Relaxed surfaces of Al2RhLi (Fm-3m)

Miller indices refer to the conventional cell with roughly a = 6.0 Å. A slab's termination, or an adsorbate's site, needn't be the most stable one. Unless it was free, the lattice is the bulk crystal's, which may come from another functional.

A (111) slab (6 Al, 3 Li and 3 Rh atoms), relaxed in RPBE with the first 4 atoms held:
12
Lattice="4.2973 0 0 -2.1486 3.7216 0 0 0 23.989" pbc="T T F"
Li 2.149 1.241 10.679
Al 0 0 11.556
Rh 0 2.481 12.433
Al 2.149 1.241 13.31
Li 0 2.481 7.043
Al 2.149 1.241 8.194
Rh 0 0 8.907
Al 0 2.481 9.79
Li 0 0 14.127
Al 0 2.481 15.235
Rh 2.149 1.241 15.826
Al 0 0 16.66

A (111) slab with CO added as an adsorbate (18 Al, 1 C, 9 Li, 1 O and 9 Rh atoms), relaxed in RPBE with the first 24 atoms held:
38
Lattice="0 7.4431 0 -6.4459 3.7216 0 0 0 23.989" pbc="T T F"
Li -4.297 2.481 5.793
Li 0 2.481 5.793
Li -2.149 6.203 5.793
Al -2.149 1.241 6.944
Al -4.297 4.962 6.944
Al 0 4.962 6.944
Rh 0 0 7.657
Rh -2.149 3.722 7.657
Rh -4.297 7.443 7.657
Al -4.297 2.481 8.54
Al 0 2.481 8.54
Al -2.149 6.203 8.54
Li -2.149 1.241 9.429
Li -4.297 4.962 9.429
Li 0 4.962 9.429
Al 0 0 10.306
Al -2.149 3.722 10.306
Al -4.297 7.443 10.306
Rh -4.297 2.481 11.183
Rh 0 2.481 11.183
Rh -2.149 6.203 11.183
Al -2.149 1.241 12.06
Al -4.297 4.962 12.06
Al 0 4.962 12.06
Li -2.138 3.715 12.87
Li -0.011 7.437 12.87
Li -4.297 7.456 12.87
Al -4.297 2.523 13.942
Al -6.41 6.182 13.942
Al -2.185 6.182 13.942
Rh -2.149 1.241 14.559
Rh 0 4.962 14.559
Rh -4.297 4.962 14.988
Al -2.051 3.665 15.38
Al -0.098 7.387 15.38
Al -4.297 7.556 15.38
C -4.297 4.964 16.882
O -4.296 4.965 18.051

A (111) slab with CO added as an adsorbate (18 Al, 1 C, 9 Li, 1 O and 9 Rh atoms), relaxed in RPBE with the first 24 atoms held:
38
Lattice="0 7.4431 0 -6.4459 3.7216 0 0 0 23.989" pbc="T T F"
Al 0 0 6.079
Al -2.149 3.722 6.079
Al -4.297 7.443 6.079
Rh -2.149 1.241 6.913
Rh -4.297 4.962 6.913
Rh 0 4.962 6.913
Al -4.297 2.481 7.504
Al 0 2.481 7.504
Al -2.149 6.203 7.504
Li 0 0 8.612
Li -2.149 3.722 8.612
Li -4.297 7.443 8.612
Al -2.149 1.241 9.429
Al -4.297 4.962 9.429
Al 0 4.962 9.429
Rh -4.297 2.481 10.306
Rh 0 2.481 10.306
Rh -2.149 6.203 10.306
Al 0 0 11.183
Al -2.149 3.722 11.183
Al -4.297 7.443 11.183
Li -2.149 1.241 12.06
Li -4.297 4.962 12.06
Li 0 4.962 12.06
Al -4.317 2.492 12.962
Al 0.001 2.458 12.962
Al -2.128 6.214 12.962
Rh -2.148 3.721 13.84
Rh -4.296 7.443 13.84
Rh -6.444 3.721 14.355
Al -2.231 1.288 14.518
Al 0 4.864 14.518
Al -4.212 5.011 14.518
Li -4.271 2.466 15.73
Li 0 2.508 15.729
Li -2.172 6.189 15.729
C -6.438 3.717 16.207
O -6.432 3.713 17.403

A (111) slab (18 Al, 9 Li and 9 Rh atoms), relaxed in RPBE with the first 24 atoms held:
36
Lattice="0 7.4431 0 -6.4459 3.7216 0 0 0 23.989" pbc="T T F"
Li -4.297 2.481 5.793
Li 0 2.481 5.793
Li -2.149 6.203 5.793
Al -2.149 1.241 6.944
Al -4.297 4.962 6.944
Al 0 4.962 6.944
Rh 0 0 7.657
Rh -2.149 3.722 7.657
Rh -4.297 7.443 7.657
Al -4.297 2.481 8.54
Al 0 2.481 8.54
Al -2.149 6.203 8.54
Li -2.149 1.241 9.429
Li -4.297 4.962 9.429
Li 0 4.962 9.429
Al 0 0 10.306
Al -2.149 3.722 10.306
Al -4.297 7.443 10.306
Rh -4.297 2.481 11.183
Rh 0 2.481 11.183
Rh -2.149 6.203 11.183
Al -2.149 1.241 12.06
Al -4.297 4.962 12.06
Al 0 4.962 12.06
Li 0 0 12.886
Li -2.149 3.722 12.886
Li -4.297 7.443 12.886
Al -4.297 2.481 14.01
Al 0 2.481 14.01
Al -2.149 6.203 14.01
Rh -2.149 1.241 14.572
Rh -4.297 4.962 14.572
Rh 0 4.962 14.572
Al 0 0 15.414
Al -2.149 3.722 15.414
Al -4.297 7.443 15.414
